Relaxed structures from a DFT study of an adlayer of Cp on Co(0001)

They can include metastable forms and reference structures, such as a clean host or a free molecule. Learned potentials proposed many of the starting structures, and made any amorphous part.

A slab (C5Co64H5, net moment 102.8 μB), relaxed in rev-vdW-DF2 with the first 32 atoms held:
74
Lattice="9.913 0 0 -4.9565 8.5849 0 0 0 25" pbc="T T F"
Co 0 1.431 6
Co 2.478 1.431 6
Co 4.957 1.431 6
Co 7.435 1.431 6
Co -1.239 3.577 6
Co 1.239 3.577 6
Co 3.717 3.577 6
Co 6.196 3.577 6
Co -2.478 5.723 6
Co 0 5.723 6
Co 2.478 5.723 6
Co 4.957 5.723 6
Co -3.717 7.87 6
Co -1.239 7.87 6
Co 1.239 7.87 6
Co 3.717 7.87 6
Co 1.239 0.715 8.001
Co 3.717 0.715 8.001
Co 6.196 0.715 8.001
Co 8.674 0.715 8.001
Co 0 2.862 8.001
Co 2.478 2.862 8.001
Co 4.957 2.862 8.001
Co 7.435 2.862 8.001
Co -1.239 5.008 8.001
Co 1.239 5.008 8.001
Co 3.717 5.008 8.001
Co 6.196 5.008 8.001
Co -2.478 7.154 8.001
Co 0 7.154 8.001
Co 2.478 7.154 8.001
Co 4.957 7.154 8.001
Co 0.003 1.429 10.042
Co 2.478 1.428 10.03
Co 4.961 1.426 10.027
Co 7.439 1.427 10.035
Co -1.231 3.587 10.041
Co 1.243 3.59 10.042
Co 3.727 3.571 10.027
Co 6.202 3.575 10.027
Co -2.466 5.723 10.035
Co 2.469 5.712 10.043
Co 4.958 5.723 10.03
Co -3.713 7.866 10.047
Co -1.233 7.859 10.035
Co 1.234 7.856 10.042
Co 3.719 7.866 10.043
Co 0.006 5.719 10.072
Co 1.244 0.714 11.979
Co 3.717 0.739 11.956
Co 6.204 0.72 11.963
Co 8.675 0.713 11.98
Co 2.501 2.849 11.962
Co 0.014 2.851 11.971
Co 4.966 2.856 11.971
Co 7.434 2.851 11.963
Co -1.27 4.985 12.028
Co 3.739 4.993 11.962
Co 6.177 4.997 11.957
Co 2.49 7.143 11.973
Co 4.959 7.149 11.979
Co -2.483 7.159 11.993
Co 0.001 7.191 12.032
Co 1.277 4.981 12.09
C -1.037 6.359 13.923
C -0.921 4.909 14.014
C 0.295 6.942 14.016
C 0.512 4.594 14.058
C 1.251 5.828 14.06
H -1.936 6.896 14.252
H 0.896 3.656 14.463
H -1.673 4.287 14.504
H 2.257 5.931 14.47
H 0.489 7.901 14.5

A slab (C5Co64H5, net moment 102.9 μB), relaxed in rev-vdW-DF2 with the first 32 atoms held:
74
Lattice="9.913 0 0 -4.9565 8.5849 0 0 0 25" pbc="T T F"
Co 0 1.431 6
Co 2.478 1.431 6
Co 4.957 1.431 6
Co 7.435 1.431 6
Co -1.239 3.577 6
Co 1.239 3.577 6
Co 3.717 3.577 6
Co 6.196 3.577 6
Co -2.478 5.723 6
Co 0 5.723 6
Co 2.478 5.723 6
Co 4.957 5.723 6
Co -3.717 7.87 6
Co -1.239 7.87 6
Co 1.239 7.87 6
Co 3.717 7.87 6
Co 1.239 0.715 8.001
Co 3.717 0.715 8.001
Co 6.196 0.715 8.001
Co 8.674 0.715 8.001
Co 0 2.862 8.001
Co 2.478 2.862 8.001
Co 4.957 2.862 8.001
Co 7.435 2.862 8.001
Co -1.239 5.008 8.001
Co 1.239 5.008 8.001
Co 3.717 5.008 8.001
Co 6.196 5.008 8.001
Co -2.478 7.154 8.001
Co 0 7.154 8.001
Co 2.478 7.154 8.001
Co 4.957 7.154 8.001
Co 2.471 1.426 10.037
Co 4.96 1.434 10.027
Co 7.454 1.42 10.039
Co -1.234 3.575 10.037
Co 1.238 3.575 10.038
Co 3.717 3.577 10.036
Co 6.196 3.573 10.029
Co -2.472 5.723 10.036
Co 0.005 5.721 10.034
Co 2.479 5.726 10.039
Co 4.958 5.732 10.036
Co -3.718 7.871 10.026
Co -1.235 7.865 10.036
Co 1.244 7.867 10.037
Co 0.007 1.412 10.067
Co 3.738 7.871 10.064
Co 1.273 0.719 12.034
Co 3.738 0.723 11.958
Co 6.169 0.726 11.958
Co -0.009 2.863 11.979
Co 2.483 2.869 11.966
Co 4.952 2.865 11.981
Co 7.415 2.878 11.96
Co -1.234 5.01 11.973
Co 1.237 5.01 11.976
Co 3.714 5.001 11.965
Co 6.201 4.988 11.959
Co -2.463 7.148 11.983
Co 0.001 7.149 11.972
Co 4.974 7.122 12.03
Co 2.471 7.163 11.983
Co 8.619 0.744 12.079
C -3.948 8.032 13.921
C 0.833 0.894 14
C -0.614 1.154 14.031
C 4.652 7.397 14
C 3.652 8.473 14.026
H -3.038 7.533 14.274
H 2.651 8.332 14.437
H 1.552 1.546 14.499
H -1.036 2.068 14.454
H 4.493 6.44 14.502

A slab (C5Co64H5, net moment 102.8 μB), relaxed in rev-vdW-DF2 with the first 32 atoms held:
74
Lattice="9.913 0 0 -4.9565 8.5849 0 0 0 25" pbc="T T F"
Co 0 1.431 6
Co 2.478 1.431 6
Co 4.957 1.431 6
Co 7.435 1.431 6
Co -1.239 3.577 6
Co 1.239 3.577 6
Co 3.717 3.577 6
Co 6.196 3.577 6
Co -2.478 5.723 6
Co 0 5.723 6
Co 2.478 5.723 6
Co 4.957 5.723 6
Co -3.717 7.87 6
Co -1.239 7.87 6
Co 1.239 7.87 6
Co 3.717 7.87 6
Co 1.239 0.715 8.001
Co 3.717 0.715 8.001
Co 6.196 0.715 8.001
Co 8.674 0.715 8.001
Co 0 2.862 8.001
Co 2.478 2.862 8.001
Co 4.957 2.862 8.001
Co 7.435 2.862 8.001
Co -1.239 5.008 8.001
Co 1.239 5.008 8.001
Co 3.717 5.008 8.001
Co 6.196 5.008 8.001
Co -2.478 7.154 8.001
Co 0 7.154 8.001
Co 2.478 7.154 8.001
Co 4.957 7.154 8.001
Co 0.004 1.442 10.042
Co 2.488 1.424 10.027
Co 4.962 1.428 10.027
Co 7.444 1.44 10.041
Co 1.229 3.565 10.043
Co 3.718 3.577 10.03
Co 6.206 3.576 10.034
Co -2.472 5.711 10.036
Co -0.006 5.709 10.042
Co 2.48 5.72 10.042
Co 4.961 5.72 10.047
Co -3.717 7.866 10.03
Co -1.235 7.863 10.028
Co 1.244 7.865 10.035
Co 3.721 7.869 10.043
Co -1.234 3.572 10.071
Co 1.264 0.7 11.961
Co 3.726 0.708 11.97
Co 6.194 0.703 11.963
Co 8.689 0.708 11.975
Co 2.498 2.847 11.962
Co 4.933 2.849 11.955
Co 7.398 2.84 12.026
Co -1.235 5.039 12.035
Co 1.253 4.999 11.97
Co 3.72 5.002 11.979
Co 6.189 5.008 11.992
Co -2.478 7.172 11.958
Co 0.007 7.157 11.964
Co 2.479 7.152 11.98
Co 4.962 7.152 11.979
Co 0.039 2.835 12.089
C -2.309 4.149 13.922
C 7.734 2.7 14.009
C -0.981 4.744 14.018
C -0.744 2.397 14.051
C -0.016 3.638 14.063
H 6.701 4.677 14.253
H -0.352 1.461 14.454
H 6.985 2.067 14.49
H 0.987 3.748 14.479
H -0.799 5.7 14.514

A slab (C5Co64H5, net moment 102.9 μB), relaxed in rev-vdW-DF2 with the first 32 atoms held:
74
Lattice="9.913 0 0 -4.9565 8.5849 0 0 0 25" pbc="T T F"
Co 0 1.431 6
Co 2.478 1.431 6
Co 4.957 1.431 6
Co 7.435 1.431 6
Co -1.239 3.577 6
Co 1.239 3.577 6
Co 3.717 3.577 6
Co 6.196 3.577 6
Co -2.478 5.723 6
Co 0 5.723 6
Co 2.478 5.723 6
Co 4.957 5.723 6
Co -3.717 7.87 6
Co -1.239 7.87 6
Co 1.239 7.87 6
Co 3.717 7.87 6
Co 1.239 0.715 8.001
Co 3.717 0.715 8.001
Co 6.196 0.715 8.001
Co 8.674 0.715 8.001
Co 0 2.862 8.001
Co 2.478 2.862 8.001
Co 4.957 2.862 8.001
Co 7.435 2.862 8.001
Co -1.239 5.008 8.001
Co 1.239 5.008 8.001
Co 3.717 5.008 8.001
Co 6.196 5.008 8.001
Co -2.478 7.154 8.001
Co 0 7.154 8.001
Co 2.478 7.154 8.001
Co 4.957 7.154 8.001
Co 0.004 1.428 10.034
Co 2.479 1.433 10.039
Co 4.957 1.439 10.036
Co 7.44 1.429 10.035
Co -1.236 3.572 10.036
Co 1.243 3.574 10.037
Co 6.194 3.578 10.027
Co -2.486 5.717 10.037
Co 0.003 5.725 10.028
Co 2.496 5.712 10.039
Co -3.719 7.867 10.038
Co -1.24 7.869 10.036
Co 1.238 7.865 10.028
Co 3.721 7.867 10.037
Co 3.737 3.58 10.066
Co 4.964 5.704 10.066
Co 1.236 0.716 11.977
Co 3.713 0.706 11.965
Co 6.2 0.693 11.959
Co 8.679 0.716 11.972
Co 4.971 2.828 12.031
Co 0 2.856 11.972
Co 2.472 2.87 11.982
Co 7.448 2.852 11.982
Co -1.22 5.013 11.959
Co 1.214 5.017 11.959
Co 6.23 5.008 12.033
Co -2.474 7.16 11.966
Co -0.005 7.156 11.98
Co 2.457 7.171 11.959
Co 4.946 7.156 11.981
Co 3.664 5.04 12.08
C 5.936 3.686 13.924
C 4.6 3.103 13.999
C 3.642 4.218 14.03
C 5.817 5.139 14.004
C 4.382 5.455 14.031
H 6.827 3.152 14.275
H 2.638 4.116 14.447
H 3.996 6.387 14.447
H 4.402 2.15 14.495
H 6.561 5.761 14.505

A slab (C5Co64H5, net moment 102.9 μB), relaxed in rev-vdW-DF2 with the first 32 atoms held:
74
Lattice="9.913 0 0 -4.9565 8.5849 0 0 0 25" pbc="T T F"
Co 0 1.431 6
Co 2.478 1.431 6
Co 4.957 1.431 6
Co 7.435 1.431 6
Co -1.239 3.577 6
Co 1.239 3.577 6
Co 3.717 3.577 6
Co 6.196 3.577 6
Co -2.478 5.723 6
Co 0 5.723 6
Co 2.478 5.723 6
Co 4.957 5.723 6
Co -3.717 7.87 6
Co -1.239 7.87 6
Co 1.239 7.87 6
Co 3.717 7.87 6
Co 1.239 0.715 8.001
Co 3.717 0.715 8.001
Co 6.196 0.715 8.001
Co 8.674 0.715 8.001
Co 0 2.862 8.001
Co 2.478 2.862 8.001
Co 4.957 2.862 8.001
Co 7.435 2.862 8.001
Co -1.239 5.008 8.001
Co 1.239 5.008 8.001
Co 3.717 5.008 8.001
Co 6.196 5.008 8.001
Co -2.478 7.154 8.001
Co 0 7.154 8.001
Co 2.478 7.154 8.001
Co 4.957 7.154 8.001
Co 0.001 1.434 10.038
Co 2.479 1.442 10.039
Co 4.962 1.431 10.036
Co 7.44 1.429 10.034
Co -1.235 3.576 10.036
Co 3.716 3.579 10.026
Co 6.199 3.574 10.035
Co -2.474 5.728 10.028
Co 0.018 5.714 10.038
Co 4.95 5.72 10.035
Co -3.717 7.872 10.036
Co -1.24 7.868 10.028
Co 1.244 7.868 10.038
Co 3.716 7.869 10.039
Co 1.259 3.581 10.066
Co 2.487 5.706 10.065
Co 1.236 0.712 11.967
Co 3.721 0.7 11.961
Co 6.2 0.72 11.972
Co 8.671 0.718 11.976
Co 2.494 2.838 12.038
Co -0.006 2.87 11.979
Co 4.971 2.857 11.982
Co 7.436 2.858 11.972
Co -1.264 5.019 11.959
Co 3.757 5.013 12.029
Co 6.218 5.016 11.957
Co -2.483 7.16 11.981
Co -0.024 7.175 11.958
Co 2.466 7.156 11.984
Co 4.963 7.163 11.965
Co 1.184 5.043 12.078
C 3.487 3.766 13.922
C 2.162 3.159 14.006
C 1.184 4.256 14.033
C 3.342 5.216 13.993
C 1.901 5.507 14.021
H 4.387 3.251 14.278
H 1.499 6.434 14.435
H 1.984 2.209 14.514
H 0.184 4.139 14.453
H 4.075 5.857 14.489

A slab (C10Co64H10, net moment 101.8 μB), relaxed in rev-vdW-DF2 with the first 32 atoms held:
84
Lattice="9.913 0 0 -4.9565 8.5849 0 0 0 25" pbc="T T F"
Co 0 1.431 6
Co 2.478 1.431 6
Co 4.957 1.431 6
Co 7.435 1.431 6
Co -1.239 3.577 6
Co 1.239 3.577 6
Co 3.717 3.577 6
Co 6.196 3.577 6
Co -2.478 5.723 6
Co 0 5.723 6
Co 2.478 5.723 6
Co 4.957 5.723 6
Co -3.717 7.87 6
Co -1.239 7.87 6
Co 1.239 7.87 6
Co 3.717 7.87 6
Co 1.239 0.715 8.001
Co 3.717 0.715 8.001
Co 6.196 0.715 8.001
Co 8.674 0.715 8.001
Co 0 2.862 8.001
Co 2.478 2.862 8.001
Co 4.957 2.862 8.001
Co 7.435 2.862 8.001
Co -1.239 5.008 8.001
Co 1.239 5.008 8.001
Co 3.717 5.008 8.001
Co 6.196 5.008 8.001
Co -2.478 7.154 8.001
Co 0 7.154 8.001
Co 2.478 7.154 8.001
Co 4.957 7.154 8.001
Co 0 1.415 10.028
Co 2.464 1.415 10.031
Co 4.957 1.43 10.021
Co 7.447 1.414 10.03
Co -1.235 3.584 10.018
Co 1.237 3.585 10.02
Co 3.719 3.567 10.016
Co 6.193 3.567 10.014
Co -2.463 5.716 10.038
Co 2.465 5.715 10.039
Co 4.958 5.73 10.023
Co -1.231 7.857 10.033
Co 1.231 7.855 10.037
Co 0.001 5.724 10.067
Co -3.724 7.874 10.069
Co 3.728 7.875 10.07
Co 3.717 0.746 11.941
Co 6.189 0.741 11.941
Co 0.001 2.858 11.93
Co 2.494 2.858 11.941
Co 7.416 2.857 11.937
Co 3.717 4.967 11.934
Co 6.199 4.965 11.933
Co 4.956 2.856 11.966
Co -1.254 4.988 12.035
Co 1.257 4.996 12.048
Co -2.478 7.152 11.96
Co 2.484 7.154 11.959
Co 1.244 0.733 12.051
Co 8.658 0.738 12.051
Co 4.963 7.05 12.065
Co -0.004 7.221 12.068
C -0.075 0.982 13.937
C 0.012 4.681 13.931
C 8.684 0.095 13.982
C 1.148 0.186 13.998
C -1.208 5.476 13.997
C 1.166 5.564 14.004
C -0.79 6.883 14.021
C 0.648 6.937 14.037
C 4.248 7.303 14
C -4.223 7.362 14.003
H 0.056 3.674 14.336
H -0.121 1.976 14.372
H 3.701 6.468 14.436
H -3.613 6.566 14.428
H -1.406 7.683 14.431
H 7.771 0.389 14.503
H 2.028 0.546 14.537
H -2.099 5.111 14.511
H 2.078 5.26 14.522
H 1.197 7.771 14.471

A slab (C10Co64H10, net moment 101.8 μB), relaxed in rev-vdW-DF2 with the first 32 atoms held:
84
Lattice="9.913 0 0 -4.9565 8.5849 0 0 0 25" pbc="T T F"
Co 0 1.431 6
Co 2.478 1.431 6
Co 4.957 1.431 6
Co 7.435 1.431 6
Co -1.239 3.577 6
Co 1.239 3.577 6
Co 3.717 3.577 6
Co 6.196 3.577 6
Co -2.478 5.723 6
Co 0 5.723 6
Co 2.478 5.723 6
Co 4.957 5.723 6
Co -3.717 7.87 6
Co -1.239 7.87 6
Co 1.239 7.87 6
Co 3.717 7.87 6
Co 1.239 0.715 8.001
Co 3.717 0.715 8.001
Co 6.196 0.715 8.001
Co 8.674 0.715 8.001
Co 0 2.862 8.001
Co 2.478 2.862 8.001
Co 4.957 2.862 8.001
Co 7.435 2.862 8.001
Co -1.239 5.008 8.001
Co 1.239 5.008 8.001
Co 3.717 5.008 8.001
Co 6.196 5.008 8.001
Co -2.478 7.154 8.001
Co 0 7.154 8.001
Co 2.478 7.154 8.001
Co 4.957 7.154 8.001
Co 2.47 1.427 10.019
Co 4.962 1.448 10.03
Co 7.449 1.428 10.033
Co -1.225 3.566 10.04
Co 1.234 3.568 10.02
Co 3.73 3.583 10.026
Co -2.485 5.717 10.024
Co 0.006 5.728 10.015
Co 2.497 5.718 10.03
Co -3.718 7.884 10.039
Co -1.231 7.871 10.015
Co 1.239 7.868 10.021
Co 3.724 7.881 10.035
Co -0.001 1.427 10.068
Co 6.187 3.579 10.07
Co 4.956 5.71 10.07
Co 3.727 0.7 11.94
Co 6.169 0.697 11.941
Co 2.48 2.861 11.93
Co -1.203 5.025 11.935
Co 1.231 5.022 11.938
Co 2.451 7.141 11.94
Co -2.445 7.173 11.934
Co 1.258 0.705 12.047
Co 4.943 2.842 12.047
Co 0.005 2.879 12.041
Co 7.436 2.862 11.96
Co 3.69 5.005 12.05
Co 4.958 7.149 11.959
Co 0.003 7.154 11.966
Co 8.612 0.679 12.066
Co 6.285 5.054 12.069
C 0.889 1.935 13.933
C 4.078 3.814 13.931
C 9.2 0.223 14.03
C 0.731 0.489 14.001
C 8.502 1.481 14.024
C -0.423 2.566 13.999
C 5.39 3.177 13.992
C 6.384 4.259 14.004
C 4.243 5.261 13.988
C 5.689 5.524 14.007
H 1.767 2.423 14.346
H 7.501 1.593 14.438
H 3.203 3.335 14.36
H 7.379 4.144 14.432
H 6.121 6.424 14.444
H 5.532 2.235 14.525
H -0.57 3.516 14.518
H 3.519 5.887 14.513
H 3.813 7.903 14.456
H -3.495 8.448 14.518

A slab (C10Co64H10, net moment 101.8 μB), relaxed in rev-vdW-DF2 with the first 32 atoms held:
84
Lattice="9.913 0 0 -4.9565 8.5849 0 0 0 25" pbc="T T F"
Co 0 1.431 6
Co 2.478 1.431 6
Co 4.957 1.431 6
Co 7.435 1.431 6
Co -1.239 3.577 6
Co 1.239 3.577 6
Co 3.717 3.577 6
Co 6.196 3.577 6
Co -2.478 5.723 6
Co 0 5.723 6
Co 2.478 5.723 6
Co 4.957 5.723 6
Co -3.717 7.87 6
Co -1.239 7.87 6
Co 1.239 7.87 6
Co 3.717 7.87 6
Co 1.239 0.715 8.001
Co 3.717 0.715 8.001
Co 6.196 0.715 8.001
Co 8.674 0.715 8.001
Co 0 2.862 8.001
Co 2.478 2.862 8.001
Co 4.957 2.862 8.001
Co 7.435 2.862 8.001
Co -1.239 5.008 8.001
Co 1.239 5.008 8.001
Co 3.717 5.008 8.001
Co 6.196 5.008 8.001
Co -2.478 7.154 8.001
Co 0 7.154 8.001
Co 2.478 7.154 8.001
Co 4.957 7.154 8.001
Co 0.001 1.431 10.021
Co 2.491 1.415 10.031
Co 4.955 1.416 10.027
Co 7.421 1.417 10.029
Co -1.237 3.569 10.016
Co 1.237 3.568 10.014
Co 3.721 3.585 10.018
Co 6.193 3.586 10.021
Co -2.492 5.715 10.04
Co 0.001 5.731 10.023
Co 2.494 5.717 10.038
Co -3.726 7.856 10.037
Co 3.726 7.859 10.032
Co 4.959 5.725 10.067
Co -1.228 7.875 10.072
Co 1.232 7.876 10.068
Co 1.233 0.742 11.941
Co 8.674 0.749 11.94
Co 2.461 2.859 11.937
Co 4.958 2.859 11.93
Co 7.452 2.861 11.941
Co -1.239 4.97 11.935
Co 1.243 4.966 11.933
Co 6.202 0.737 12.047
Co 0.001 2.858 11.966
Co 3.703 4.992 12.034
Co -2.474 7.155 11.959
Co 2.478 7.153 11.96
Co 3.701 0.737 12.053
Co 6.213 4.997 12.052
Co 0.009 7.053 12.066
Co 4.95 7.223 12.066
C 4.871 0.992 13.937
C 5.012 4.69 13.937
C 3.732 0.087 13.985
C 6.107 0.215 13.997
C 3.774 5.46 13.999
C 6.146 5.597 14.005
C 4.163 6.875 14.018
C 5.599 6.96 14.035
C -0.684 7.304 14.005
C 0.757 7.385 14.001
H 5.081 3.685 14.344
H 4.805 1.987 14.367
H -1.216 6.462 14.446
H 1.38 6.596 14.422
H 3.53 7.663 14.424
H 2.815 0.369 14.505
H 6.983 0.586 14.535
H 2.891 5.079 14.517
H -2.847 5.314 14.518
H -3.785 7.807 14.469

A slab (C10Co64H10, net moment 101.7 μB), relaxed in rev-vdW-DF2 with the first 32 atoms held:
84
Lattice="9.913 0 0 -4.9565 8.5849 0 0 0 25" pbc="T T F"
Co 0 1.431 6
Co 2.478 1.431 6
Co 4.957 1.431 6
Co 7.435 1.431 6
Co -1.239 3.577 6
Co 1.239 3.577 6
Co 3.717 3.577 6
Co 6.196 3.577 6
Co -2.478 5.723 6
Co 0 5.723 6
Co 2.478 5.723 6
Co 4.957 5.723 6
Co -3.717 7.87 6
Co -1.239 7.87 6
Co 1.239 7.87 6
Co 3.717 7.87 6
Co 1.239 0.715 8.001
Co 3.717 0.715 8.001
Co 6.196 0.715 8.001
Co 8.674 0.715 8.001
Co 0 2.862 8.001
Co 2.478 2.862 8.001
Co 4.957 2.862 8.001
Co 7.435 2.862 8.001
Co -1.239 5.008 8.001
Co 1.239 5.008 8.001
Co 3.717 5.008 8.001
Co 6.196 5.008 8.001
Co -2.478 7.154 8.001
Co 0 7.154 8.001
Co 2.478 7.154 8.001
Co 4.957 7.154 8.001
Co 2.461 1.426 10.03
Co 4.951 1.437 10.015
Co 7.443 1.425 10.024
Co -1.237 3.594 10.039
Co 1.234 3.59 10.034
Co 3.717 3.577 10.021
Co 6.187 3.578 10.016
Co -2.468 5.721 10.019
Co 2.465 5.721 10.033
Co 4.953 5.741 10.03
Co -3.728 7.876 10.027
Co -1.232 7.861 10.018
Co 1.226 7.859 10.039
Co 0.002 1.419 10.07
Co 0.002 5.722 10.068
Co 3.729 7.873 10.069
Co 3.726 0.732 11.94
Co 6.16 0.733 11.935
Co 2.504 2.849 11.941
Co 7.402 2.882 11.935
Co 3.743 4.991 11.94
Co 6.185 4.99 11.94
Co -2.479 7.153 11.929
Co -0.002 2.859 11.96
Co 4.954 2.863 11.967
Co -1.259 5 12.047
Co 4.974 7.132 12.049
Co -0.003 7.174 12.044
Co 2.48 7.157 11.96
Co 1.264 0.713 12.05
Co 8.585 0.764 12.069
Co 1.302 4.974 12.067
C -0.906 6.224 13.926
C -4.081 8.089 13.926
C 0.729 0.954 13.988
C 9.198 1.233 14.006
C 0.688 4.505 14.03
C -0.755 4.777 13.999
C 1.392 5.759 14.028
C 0.409 6.85 13.999
C 4.514 7.468 13.989
C 3.531 8.562 14.004
H -1.782 6.713 14.339
H -1.139 2.138 14.439
H 2.392 5.868 14.446
H -3.213 7.602 14.359
H 2.535 8.457 14.433
H 1.455 1.569 14.525
H 1.115 3.595 14.451
H -1.487 4.158 14.523
H 4.36 6.528 14.525
H 0.558 7.795 14.526

A slab (C15Co64H15, net moment 100.7 μB), relaxed in rev-vdW-DF2 with the first 32 atoms held:
94
Lattice="9.913 0 0 -4.9565 8.5849 0 0 0 25" pbc="T T F"
Co 0 1.431 6
Co 2.478 1.431 6
Co 4.957 1.431 6
Co 7.435 1.431 6
Co -1.239 3.577 6
Co 1.239 3.577 6
Co 3.717 3.577 6
Co 6.196 3.577 6
Co -2.478 5.723 6
Co 0 5.723 6
Co 2.478 5.723 6
Co 4.957 5.723 6
Co -3.717 7.87 6
Co -1.239 7.87 6
Co 1.239 7.87 6
Co 3.717 7.87 6
Co 1.239 0.715 8.001
Co 3.717 0.715 8.001
Co 6.196 0.715 8.001
Co 8.674 0.715 8.001
Co 0 2.862 8.001
Co 2.478 2.862 8.001
Co 4.957 2.862 8.001
Co 7.435 2.862 8.001
Co -1.239 5.008 8.001
Co 1.239 5.008 8.001
Co 3.717 5.008 8.001
Co 6.196 5.008 8.001
Co -2.478 7.154 8.001
Co 0 7.154 8.001
Co 2.478 7.154 8.001
Co 4.957 7.154 8.001
Co 0.018 1.427 10.015
Co 4.954 1.421 10.028
Co 7.424 1.412 9.998
Co -1.241 3.572 9.977
Co 1.229 3.556 10.037
Co 3.698 3.591 10.045
Co 6.18 3.594 9.99
Co -2.49 5.732 10.017
Co 0.007 5.732 10.01
Co 4.956 5.731 10.048
Co -3.715 7.891 10.046
Co 3.727 7.852 10.036
Co 2.5 1.435 10.075
Co 2.487 5.714 10.058
Co -1.228 7.881 10.068
Co 1.236 7.877 10.052
Co 8.672 0.72 11.912
Co 4.942 2.861 11.913
Co 7.398 2.853 11.86
Co -1.251 4.987 11.882
Co 1.25 0.781 12.032
Co 6.229 0.751 12.024
Co -0.126 2.865 11.972
Co 1.263 4.958 11.953
Co 6.233 4.963 11.987
Co 0.014 7.052 12.031
Co -2.479 7.166 11.964
Co 2.46 7.154 11.976
Co 4.983 7.211 12.027
Co 3.756 0.695 12.079
Co 2.476 2.903 12.059
Co 3.756 5.058 12.074
C 6.506 0.032 13.908
C -0.178 2.066 13.914
C 0.011 3.498 13.881
C 1.455 3.749 13.885
C 5.062 4.634 13.934
C -3.702 6.668 13.907
C 1.046 7.233 13.898
C 4.135 0.083 14.029
C 5.341 0.905 13.954
C 1.127 1.412 14.005
C 2.135 2.476 14.02
C 6.39 5.221 13.959
C 4.079 5.704 14.022
C 4.801 6.972 14.028
C -0.393 7.272 14.011
H -2.928 7.359 14.24
H 8.813 1.604 14.273
H 4.855 3.638 14.32
H -0.705 4.221 14.276
H 1.614 6.422 14.342
H 7.436 0.285 14.419
H 5.397 1.894 14.408
H 1.858 4.632 14.369
H -2.665 4.738 14.43
H -0.964 6.472 14.483
H 4.419 7.859 14.533
H 3.279 0.391 14.628
H 1.247 0.512 14.613
H 3.076 2.388 14.562
H 3.192 5.587 14.64

A slab (C15Co64H15, net moment 100.7 μB), relaxed in rev-vdW-DF2 with the first 32 atoms held:
94
Lattice="9.913 0 0 -4.9565 8.5849 0 0 0 25" pbc="T T F"
Co 0 1.431 6
Co 2.478 1.431 6
Co 4.957 1.431 6
Co 7.435 1.431 6
Co -1.239 3.577 6
Co 1.239 3.577 6
Co 3.717 3.577 6
Co 6.196 3.577 6
Co -2.478 5.723 6
Co 0 5.723 6
Co 2.478 5.723 6
Co 4.957 5.723 6
Co -3.717 7.87 6
Co -1.239 7.87 6
Co 1.239 7.87 6
Co 3.717 7.87 6
Co 1.239 0.715 8.001
Co 3.717 0.715 8.001
Co 6.196 0.715 8.001
Co 8.674 0.715 8.001
Co 0 2.862 8.001
Co 2.478 2.862 8.001
Co 4.957 2.862 8.001
Co 7.435 2.862 8.001
Co -1.239 5.008 8.001
Co 1.239 5.008 8.001
Co 3.717 5.008 8.001
Co 6.196 5.008 8.001
Co -2.478 7.154 8.001
Co 0 7.154 8.001
Co 2.478 7.154 8.001
Co 4.957 7.154 8.001
Co 4.947 1.438 10.029
Co 7.456 1.445 10.045
Co -1.253 3.597 10.038
Co 1.241 3.567 10.008
Co -2.494 5.71 10.015
Co -0.007 5.728 9.978
Co 2.489 5.731 10.017
Co 4.971 5.712 10.044
Co -3.739 7.871 10.037
Co -1.253 7.887 9.999
Co 1.26 7.877 9.99
Co 3.721 7.868 10.048
Co -0.013 1.425 10.058
Co 2.486 1.431 10.051
Co 3.721 3.562 10.068
Co 6.185 3.556 10.075
Co 6.205 0.733 11.913
Co 1.224 5.029 11.882
Co -2.475 7.151 11.913
Co 0.013 7.191 11.861
Co 1.253 0.732 11.978
Co 3.73 0.666 12.024
Co -0.054 2.862 11.951
Co 2.38 2.907 12.03
Co 3.726 5.005 11.962
Co 6.237 4.968 12.029
Co -1.174 5.114 11.974
Co 2.421 7.142 11.985
Co 4.988 7.109 12.026
Co 8.694 0.662 12.074
Co 4.913 2.836 12.083
Co 7.47 2.855 12.06
C 2.966 0.801 13.905
C 2.02 1.931 13.895
C -1.202 3.333 13.89
C -0.707 4.71 13.892
C -1.859 5.581 13.917
C 3.89 6.336 13.905
C 2.713 8.354 13.929
C 9.088 0.079 14.024
C 4.306 1.372 13.95
C 4.198 2.829 14.028
C 2.775 3.157 14.007
C 7.268 3.369 14.022
C 6.842 4.77 14.007
C 2.549 6.91 13.957
C 4.863 7.4 14.027
H 4.096 5.319 14.238
H 6.914 0.451 14.314
H 1.036 1.845 14.344
H 0.275 4.977 14.286
H -1.808 6.614 14.267
H 5.131 0.83 14.408
H -0.63 2.541 14.36
H 1.702 6.417 14.437
H -2.236 8.459 14.426
H 2.366 4.053 14.477
H -4.092 7.281 14.533
H -0.481 0.903 14.645
H 6.726 2.594 14.563
H 4.89 3.414 14.633
H 5.995 5.113 14.606
